Relaxed crystal structures

NdCr2AsO (I41/amd), relaxed in r2SCAN:
{"group": "I4_1/amd", "origin": 1, "cell": {"a": 4.146, "c": 40.222}, "sites": [["Nd", "8e", 0, 0, 0.7781], ["Cr", "8e", 0, 0, 0.1073], ["Cr", "8e", 0, 0, 0.6069], ["As", "8e", 0, 0, 0.3209], ["O", "4a", 0, 0, 0], ["O", "4b", 0, 0, 0.5]]}

NdCr2AsO (I41/amd), relaxed in BEEF-vdW:
{"group": "I4_1/amd", "origin": 1, "cell": {"a": 4.172, "c": 39.345}, "sites": [["Nd", "8e", 0, 0, 0.7791], ["Cr", "8e", 0, 0, 0.1093], ["Cr", "8e", 0, 0, 0.6094], ["As", "8e", 0, 0, 0.3219], ["O", "4a", 0, 0, 0], ["O", "4b", 0, 0, 0.5]]}

Cr2O (C222), relaxed in r2SCAN:
{"group": "C222", "cell": {"a": 3.368, "b": 4.397, "c": 4.82}, "sites": [["Cr", "4k", 0.25, 0.25, 0.2933], ["O", "2a", 0, 0, 0]]}

Cr3O2 (Cccm), relaxed in r2SCAN:
{"group": "Cccm", "cell": {"a": 3.43, "b": 4.542, "c": 16.382}, "sites": [["Cr", "4c", 0, 0, 0], ["Cr", "8j", 0, 0.5, 0.1693], ["O", "8k", 0.25, 0.25, 0.0843]]}

Cr4O (C222), relaxed in r2SCAN:
{"group": "C222", "cell": {"a": 3.093, "b": 4.365, "c": 9.081}, "sites": [["Cr", "4k", 0.25, 0.25, 0.1599], ["Cr", "4k", 0.25, 0.25, 0.6141], ["O", "2a", 0, 0, 0]]}

Nd2Cr9O10 (P-42m), relaxed in r2SCAN:
{"group": "P-42m", "cell": {"a": 4.001, "c": 16.489}, "sites": [["Nd", "2h", 0.5, 0.5, 0.1102], ["Cr", "1a", 0, 0, 0], ["Cr", "4n", 0.2318, 0.2318, 0.2716], ["Cr", "4n", 0.2512, 0.2512, 0.5614], ["O", "2e", 0.5, 0, 0], ["O", "4m", 0, 0.5, 0.1872], ["O", "4m", 0, 0.5, 0.3546]]}
